Relaxed structures: P21/c MoO2(10-1) on P-3m1 TiTe2(0001)

4 cells of MoO2(10-1) on 9 of TiTe2(0001), with [1-21] along [11-20]; the film is strained by +1.9% and +1.0% in the plane and −1.9% along its normal. The learned potential PET-MAD placed the film on the substrate, for up to three pairs of terminations. DFT then relaxed up to 6 Å on each side of the interface, with the rest of the substrate held and the rest of the film rigid, and the same atoms of each slab alone.

The interface (40 Mo, 80 O, 36 Te and 18 Ti atoms), relaxed in r2SCAN+rVV10:
174
Lattice="11.347 0 0 -5.6735 9.8268 0 0 0 38.4" pbc="T T F"
Te 1.885 1.087 6.622
Te 5.667 1.087 6.622
Te 9.449 1.087 6.622
Te -0.006 4.363 6.622
Te 3.776 4.363 6.622
Te 7.558 4.363 6.622
Te -1.898 7.639 6.622
Te 1.885 7.639 6.622
Te 5.667 7.639 6.622
Ti 1.88 3.262 8.339
Ti 5.663 3.262 8.339
Ti 9.445 3.262 8.339
Ti -0.011 6.538 8.339
Ti 3.771 6.538 8.339
Ti 7.554 6.538 8.339
Ti -1.902 9.813 8.339
Ti 1.88 9.813 8.339
Ti 5.662 9.813 8.339
Te -0.007 2.182 10.046
Te 3.775 2.182 10.046
Te 7.557 2.182 10.046
Te -1.899 5.458 10.046
Te 1.884 5.458 10.046
Te 5.666 5.458 10.046
Te -3.79 8.733 10.046
Te -0.007 8.733 10.046
Te 3.775 8.733 10.046
Te 1.856 1.096 13.328
Te 5.623 1.095 13.287
Te 9.447 1.104 13.311
Te -0.026 4.374 13.328
Te 3.749 4.374 13.305
Te 7.549 4.384 13.322
Te -1.925 7.64 13.333
Te 1.859 7.627 13.296
Te 5.656 7.654 13.331
Ti 7.52 0 14.95
Ti 3.741 0.003 15.015
Ti 11.313 0.011 15.034
Ti 1.864 3.285 15.017
Ti 5.641 3.283 14.984
Ti 9.431 3.284 15.022
Ti -0.032 6.558 15.026
Ti 3.756 6.563 15
Ti 7.529 6.555 15.036
Te 7.517 2.166 16.649
Te 3.754 2.201 16.712
Te 1.874 5.477 16.71
Te 5.623 5.458 16.729
Te -3.828 8.744 16.749
Te -0.035 8.761 16.704
Te 3.708 8.758 16.701
Te -0.034 2.203 16.755
Te -1.929 5.471 16.759
O 3.423 0.359 19.601
O 7.678 2.838 19.619
O 0.54 5.256 19.608
O 4.858 7.719 19.601
O 9.783 0.927 20.027
O 2.69 3.385 20.024
O 6.977 5.85 20.047
O -0.145 8.285 20.036
Mo 2.816 1.66 20.808
Mo 7.08 4.128 20.83
Mo -0.034 6.565 20.819
Mo 4.233 9.028 20.8
Mo 1.363 4.306 21.046
Mo 8.465 1.857 21.063
Mo 5.633 6.769 21.052
Mo -1.469 9.223 21.054
O 1.132 2.436 21.743
O 5.387 4.895 21.738
O 2.548 9.808 21.74
O -1.708 7.352 21.752
O 2.499 0.021 21.959
O 6.76 2.474 21.967
O -0.337 4.93 21.977
O 3.917 7.392 21.954
O 3.943 2.405 22.164
O 8.2 4.864 22.186
O 1.103 7.315 22.168
O 5.358 9.775 22.162
O 5.422 0.121 22.29
O 9.683 2.579 22.294
O 2.581 5.033 22.289
O 6.841 7.492 22.3
Mo -0.02 1.634 23.237
Mo 4.231 4.093 23.236
Mo -2.857 6.552 23.247
Mo 1.397 9.005 23.236
Mo 5.443 1.927 23.368
Mo -1.642 4.385 23.379
Mo 2.609 6.839 23.363
Mo -4.486 9.298 23.366
O 7.11 1.004 24.228
O 0.02 3.458 24.232
O 4.275 5.919 24.224
O -2.819 8.379 24.229
O 1.491 1.152 24.41
O 5.745 3.611 24.407
O -1.345 6.067 24.416
O 2.91 8.521 24.407
O 10.028 1.088 24.544
O 2.936 3.544 24.545
O 7.193 6.003 24.55
O 0.099 8.458 24.544
O 4.221 1.112 24.714
O 8.477 3.567 24.717
O 1.385 6.025 24.713
O 5.639 8.483 24.713
Mo 8.418 1.662 25.581
Mo 1.327 4.119 25.581
Mo 5.582 6.575 25.581
Mo -1.51 9.032 25.581
Mo 2.651 2.005 25.758
Mo 6.906 4.461 25.758
Mo -0.186 6.918 25.758
Mo 4.069 9.375 25.758
O 2.613 0.108 26.648
O 6.868 2.565 26.648
O -0.224 5.021 26.648
O 4.031 7.478 26.648
O 8.164 0.131 26.821
O 1.072 2.587 26.821
O 5.327 5.044 26.821
O -1.764 7.501 26.821
O 5.336 0.06 26.925
O 9.591 2.516 26.925
O 2.499 4.973 26.925
O 6.755 7.43 26.925
O 11.064 0.203 27.099
O 3.973 2.66 27.099
O 8.228 5.117 27.099
O 1.136 7.573 27.099
Mo 5.63 1.745 27.958
Mo -1.461 4.202 27.958
Mo 2.794 6.659 27.958
Mo -4.298 9.116 27.958
Mo -0.256 2.009 28.091
Mo 4 4.465 28.091
Mo -3.092 6.922 28.091
Mo 1.163 9.379 28.091
O 1.412 1.079 29.061
O 5.667 3.536 29.061
O -1.425 5.992 29.061
O 2.83 8.449 29.061
O 7.102 1.223 29.201
O 0.01 3.68 29.201
O 4.266 6.136 29.201
O -2.826 8.593 29.201
O 4.34 1.183 29.387
O 8.595 3.639 29.387
O 1.504 6.096 29.387
O 5.759 8.553 29.387
O 9.951 1.206 29.561
O 2.86 3.663 29.561
O 7.115 6.12 29.561
O 0.023 8.577 29.561
Mo 2.634 1.78 30.298
Mo 6.889 4.236 30.298
Mo -0.203 6.693 30.298
Mo 4.052 9.15 30.298
Mo 8.255 2 30.46
Mo 1.164 4.457 30.46
Mo 5.419 6.914 30.46
Mo -1.673 9.37 30.46
O 8.538 0.345 31.411
O 1.446 2.802 31.411
O 5.701 5.258 31.411
O -1.391 7.715 31.411
O 3.292 0.73 31.759
O 7.547 3.187 31.759
O 0.455 5.644 31.759
O 4.71 8.1 31.759

The strained slab of P21/c MoO2(10-1) alone (40 Mo and 80 O atoms), relaxed in r2SCAN+rVV10:
120
Lattice="11.347 0 0 -5.6735 9.8268 0 0 0 25.6" pbc="T T F"
O 3.415 0.353 6.731
O 7.67 2.81 6.731
O 0.579 5.267 6.731
O 4.833 7.723 6.731
O 9.794 0.907 7.156
O 2.703 3.363 7.156
O 6.958 5.82 7.156
O -0.134 8.277 7.157
Mo 2.825 1.648 7.946
Mo 7.08 4.105 7.946
Mo -0.012 6.562 7.947
Mo 4.243 9.018 7.946
Mo 8.468 1.841 8.177
Mo 1.376 4.298 8.178
Mo 5.631 6.755 8.177
Mo -1.461 9.211 8.177
O 1.141 2.426 8.87
O 5.396 4.882 8.87
O -1.696 7.339 8.87
O 2.559 9.796 8.87
O 2.51 0.004 9.091
O 6.765 2.46 9.091
O -0.327 4.917 9.091
O 3.928 7.374 9.091
O 3.951 2.389 9.3
O 8.206 4.846 9.3
O 1.114 7.303 9.3
O 5.369 9.759 9.3
O 5.43 0.106 9.418
O 9.686 2.563 9.418
O 2.594 5.019 9.418
O 6.849 7.476 9.418
Mo -0.013 1.622 10.368
Mo 4.242 4.079 10.368
Mo -2.85 6.535 10.368
Mo 1.405 8.992 10.369
Mo 5.454 1.913 10.499
Mo -1.638 4.369 10.499
Mo 2.617 6.826 10.499
Mo -4.475 9.283 10.499
O 7.119 0.992 11.357
O 0.027 3.448 11.357
O 4.282 5.905 11.357
O -2.809 8.362 11.357
O 1.498 1.139 11.54
O 5.753 3.595 11.54
O -1.339 6.052 11.54
O 2.916 8.509 11.54
O 10.036 1.075 11.674
O 2.944 3.532 11.674
O 7.199 5.989 11.674
O 0.107 8.445 11.674
O 4.228 1.098 11.843
O 8.484 3.555 11.843
O 1.392 6.012 11.843
O 5.647 8.468 11.843
Mo 8.426 1.649 12.71
Mo 1.335 4.105 12.71
Mo 5.59 6.562 12.71
Mo -1.502 9.019 12.71
Mo 2.659 1.991 12.887
Mo 6.914 4.448 12.887
Mo -0.178 6.905 12.887
Mo 4.077 9.361 12.887
O 2.621 0.095 13.777
O 6.876 2.551 13.777
O -0.216 5.008 13.777
O 4.039 7.465 13.777
O 8.172 0.117 13.95
O 1.08 2.574 13.95
O 5.335 5.031 13.95
O -1.756 7.487 13.95
O 5.344 0.046 14.054
O 9.599 2.503 14.054
O 2.507 4.96 14.054
O 6.762 7.417 14.054
O 11.072 0.19 14.228
O 3.981 2.647 14.228
O 8.236 5.103 14.228
O 1.144 7.56 14.228
Mo 5.638 1.732 15.087
Mo -1.454 4.189 15.087
Mo 2.802 6.646 15.087
Mo -4.29 9.102 15.087
Mo -0.248 1.996 15.22
Mo 4.008 4.452 15.22
Mo -3.084 6.909 15.22
Mo 1.171 9.366 15.22
O 1.42 1.066 16.191
O 5.675 3.522 16.191
O -1.417 5.979 16.191
O 2.838 8.436 16.191
O 7.11 1.21 16.33
O 0.019 3.666 16.33
O 4.274 6.123 16.33
O -2.818 8.58 16.33
O 4.348 1.169 16.516
O 8.603 3.626 16.516
O 1.512 6.083 16.516
O 5.767 8.539 16.516
O 9.959 1.193 16.69
O 2.868 3.65 16.69
O 7.123 6.107 16.69
O 0.031 8.563 16.69
Mo 2.642 1.766 17.427
Mo 6.897 4.223 17.427
Mo -0.195 6.68 17.427
Mo 4.06 9.136 17.427
Mo 8.263 1.987 17.589
Mo 1.172 4.444 17.589
Mo 5.427 6.9 17.589
Mo -1.665 9.357 17.589
O 8.546 0.332 18.54
O 1.454 2.788 18.54
O 5.709 5.245 18.54
O -1.383 7.702 18.54
O 3.3 0.717 18.888
O 7.555 3.174 18.888
O 0.463 5.63 18.888
O 4.718 8.087 18.888
